Relaxed surfaces of GeS2 (I-42d)

Miller indices refer to the conventional cell with roughly a = 5.5 Å, c = 9.1 Å. A slab's termination, or an adsorbate's site, needn't be the most stable one. Unless it was free, the lattice is the bulk crystal's, which may come from another functional.

A (110) slab (16 Ge and 32 S atoms), relaxed in r2SCAN+rVV10:
48
Lattice="7.8496 0 0 0 9.081 0 0 0 29.5993" pbc="T T F"
S 0.524 7.691 7.3
S 5.285 2.523 7.5
S 2.518 4.903 7.755
Ge 2.658 7.18 8.103
Ge 0.016 0.135 8.842
S 5.744 1.011 8.826
Ge 4.36 4.196 8.796
S 1.896 1.352 8.882
S 5.944 5.787 8.891
Ge 2.034 2.401 10.839
Ge 5.919 6.893 10.822
S 7.738 8.172 10.838
S 3.963 3.508 10.871
S 0.128 3.55 10.881
S 3.955 7.961 10.964
S 2.023 1.224 12.731
S 5.957 5.768 12.742
Ge 3.935 0.081 12.846
Ge 0.017 4.636 12.82
S 5.856 1.202 12.895
S 1.916 5.791 12.885
S 7.806 3.493 14.73
Ge 5.888 2.364 14.789
S 3.988 3.521 14.82
Ge 1.962 6.904 14.81
S 3.862 8.062 14.779
S 0.044 8.034 14.87
S 5.934 1.25 16.714
S 1.994 5.743 16.704
Ge 7.833 0.095 16.779
Ge 3.915 4.622 16.753
S 1.893 1.228 16.857
S 5.826 5.764 16.868
S 3.894 3.421 18.635
S 3.887 8.049 18.728
S 7.721 8.091 18.719
Ge 1.931 2.353 18.777
S 0.111 3.631 18.762
Ge 5.816 6.942 18.761
S 1.905 1.246 20.708
S 5.954 5.893 20.718
Ge 7.834 4.676 20.757
S 2.105 5.551 20.774
Ge 3.489 8.736 20.804
Ge 5.192 2.639 21.497
S 5.332 0.363 21.844
S 2.565 7.064 22.099
S 7.326 3.15 22.299

A (101) slab (12 Ge and 24 S atoms), relaxed in r2SCAN+rVV10:
36
Lattice="5.5505 0 0 0 10.643 0 0 0 28.1078" pbc="T T F"
S 0.57 6.503 7.018
S 4.195 9.311 8.026
S 1.348 4.854 8.135
Ge 5.429 7.638 8.775
S 1.652 0.771 9.078
Ge 2.513 2.803 9.491
Ge 2.825 9.679 9.747
S 4.074 6.208 9.835
Ge 5.532 4.577 9.932
S 4.62 2.534 10.132
S 1.402 8.075 10.355
S 4.143 9.9 11.528
S 1.383 4.693 11.71
S 1.491 1.184 12.835
S 4.277 6.561 13.1
Ge 2.86 10.141 13.329
Ge 0.11 4.878 13.544
S 4.34 3.161 14.054
S 1.553 8.483 14.054
Ge 0.11 1.445 14.564
Ge 2.86 6.825 14.779
S 4.277 10.405 15.008
S 1.491 5.138 15.273
S 1.383 1.63 16.397
S 4.143 7.066 16.58
S 1.402 8.891 17.753
S 4.62 3.789 17.976
Ge 5.532 1.746 18.176
S 4.074 0.115 18.273
Ge 2.825 7.287 18.36
Ge 2.513 3.52 18.617
S 1.652 5.552 19.03
Ge 5.429 9.327 19.333
S 1.348 1.469 19.973
S 4.195 7.655 20.082
S 0.57 10.462 21.09

A (110) slab (24 Ge and 48 S atoms), relaxed in r2SCAN+rVV10 with the first 22 atoms held:
72
Lattice="7.8496 0 0 0 9.081 0 0 0 37.4489" pbc="T T F"
S 3.974 3.405 14.849
S 0.049 7.946 14.849
S 5.937 1.135 16.713
S 2.012 5.676 16.713
Ge 0 0 16.762
S 1.913 1.135 16.811
Ge 3.925 4.541 16.762
S 5.838 5.676 16.811
Ge 1.962 2.27 18.724
S 3.875 3.405 18.675
Ge 5.887 6.811 18.724
S 7.8 7.946 18.675
S 0.049 3.405 18.774
S 3.974 7.946 18.774
S 2.012 1.135 20.637
S 5.937 5.676 20.637
Ge 3.925 0 20.687
S 5.838 1.135 20.736
Ge 0 4.541 20.687
S 1.913 5.676 20.736
S 7.8 3.405 22.6
S 3.875 7.946 22.6
S 0.518 7.606 7.311
S 5.274 2.435 7.507
S 2.513 4.827 7.768
Ge 2.664 7.106 8.095
S 5.741 0.927 8.838
Ge 4.356 4.11 8.804
Ge 0.012 0.052 8.851
S 1.895 1.267 8.884
S 5.944 5.696 8.897
Ge 2.029 2.315 10.842
Ge 5.915 6.804 10.826
S 7.731 8.087 10.846
S 3.959 3.422 10.879
S 0.12 3.458 10.882
S 3.949 7.869 10.96
S 2.019 1.135 12.732
S 5.956 5.679 12.747
Ge 0.013 4.542 12.823
Ge 3.93 9.073 12.842
S 5.849 1.116 12.893
S 1.921 5.682 12.889
S 7.801 3.398 14.731
Ge 5.885 2.265 14.797
Ge 1.963 6.814 14.803
S 3.865 7.967 14.77
Ge 5.886 2.273 22.646
S 3.985 3.426 22.679
Ge 1.965 6.806 22.652
S 0.049 7.938 22.718
Ge 7.837 0.001 24.626
S 5.929 1.142 24.56
Ge 3.92 4.533 24.607
S 2.001 5.657 24.556
S 1.893 1.139 24.702
S 5.83 5.676 24.717
S 3.901 3.329 26.489
Ge 1.934 2.264 26.623
S 0.119 3.547 26.602
Ge 5.82 6.856 26.607
S 3.891 7.963 26.57
S 7.73 7.998 26.566
S 1.906 1.156 28.552
Ge 7.838 4.592 28.598
S 2.109 5.467 28.611
S 5.955 5.807 28.565
Ge 3.494 8.651 28.645
Ge 5.186 2.565 29.354
S 5.336 0.286 29.681
S 2.576 6.975 29.941
S 7.331 3.066 30.138
